Relaxed crystal structures

RbCuHfSeS2 (Cmcm), relaxed in r2SCAN:
{"group": "Cmcm", "cell": {"a": 3.772, "b": 15.11, "c": 10.01}, "sites": [["Rb", "4c", 0, 0.7549, 0.25], ["Hf", "4a", 0, 0, 0], ["Cu", "4c", 0, 0.4665, 0.25], ["S", "8f", 0, 0.3895, 0.055], ["Se", "4c", 0, 0.0684, 0.25]]}

RbCu2VSe2S2 (Ama2), relaxed in r2SCAN:
{"group": "Ama2", "cell": {"a": 7.549, "b": 18.557, "c": 5.504}, "sites": [["Rb", "4b", 0.25, 0.8122, 0.75], ["Cu", "4a", 0, 0, -0.0048], ["Cu", "4b", 0.25, 0.1041, 0.5015], ["V", "4b", 0.25, 0.1071, -0.0075], ["Se", "8c", 0.9988, 0.1085, 0.2344], ["S", "4b", 0.25, 0.0085, 0.764], ["S", "4b", 0.25, 0.1999, 0.759]]}

RbCuThSeS2 (Cmcm), relaxed in r2SCAN:
{"group": "Cmcm", "cell": {"a": 4.134, "b": 14.953, "c": 10.85}, "sites": [["Rb", "4c", 0, 0.7542, 0.25], ["Th", "4a", 0, 0, 0], ["Cu", "4c", 0, 0.4716, 0.25], ["S", "8f", 0, 0.3861, 0.0726], ["Se", "4c", 0, 0.0704, 0.25]]}

CsCuThSeS2 (Cmcm), relaxed in r2SCAN:
{"group": "Cmcm", "cell": {"a": 4.15, "b": 15.756, "c": 10.867}, "sites": [["Cs", "4c", 0, 0.7517, 0.25], ["Th", "4a", 0, 0, 0], ["Cu", "4c", 0, 0.4705, 0.25], ["S", "8f", 0, 0.3915, 0.0705], ["Se", "4c", 0, 0.0646, 0.25]]}

TlCuThSeS2 (Cmcm), relaxed in r2SCAN:
{"group": "Cmcm", "cell": {"a": 4.11, "b": 14.316, "c": 10.854}, "sites": [["Tl", "4c", 0, 0.7582, 0.25], ["Th", "4a", 0, 0, 0], ["Cu", "4c", 0, 0.4695, 0.25], ["S", "8f", 0, 0.3805, 0.0728], ["Se", "4c", 0, 0.074, 0.25]]}

RbCu2PaS4 (C2/m), relaxed in r2SCAN:
{"group": "C2/m", "cell": {"a": 13.905, "b": 3.968, "c": 9.368, "beta": 131.24}, "sites": [["Pa", "2a", 0, 0, 0], ["Rb", "2c", 0, 0, 0.5], ["Cu", "4i", 0.3211, 0, 0.0103], ["S", "4i", 0.5402, 0, 0.2274], ["S", "4i", 0.2448, 0, 0.1717]]}

RbCu2TaS4 (C2/m), relaxed in r2SCAN:
{"group": "C2/m", "cell": {"a": 13.31, "b": 3.619, "c": 9.163, "beta": 128.54}, "sites": [["Ta", "2a", 0, 0, 0], ["Rb", "2c", 0, 0, 0.5], ["Cu", "4i", 0.3256, 0, 0.0157], ["S", "4i", 0.5407, 0, 0.2201], ["S", "4i", 0.2372, 0, 0.1773]]}

RbCu2PaS4 (Cmcm), relaxed in r2SCAN:
{"group": "Cmcm", "cell": {"a": 3.968, "b": 13.878, "c": 14.223}, "sites": [["Pa", "4a", 0, 0, 0], ["Rb", "4c", 0, 0.7793, 0.25], ["Cu", "8f", 0, 0.3161, 0.0042], ["S", "8f", 0, 0.4385, 0.112], ["S", "8f", 0, 0.1686, 0.0861]]}

RbCu2PaS4 (Ama2), relaxed in r2SCAN:
{"group": "Ama2", "cell": {"a": 7.573, "b": 19.616, "c": 5.826}, "sites": [["Rb", "4b", 0.25, 0.8469, 0.75], ["Cu", "4a", 0, 0, 0.0841], ["Cu", "4b", 0.25, 0.0918, 0.5573], ["Pa", "4b", 0.25, 0.127, 0.0612], ["S", "8c", -0.0022, 0.0938, 0.3191], ["S", "4b", 0.25, 0.0139, 0.8469], ["S", "4b", 0.25, 0.204, 0.7092]]}
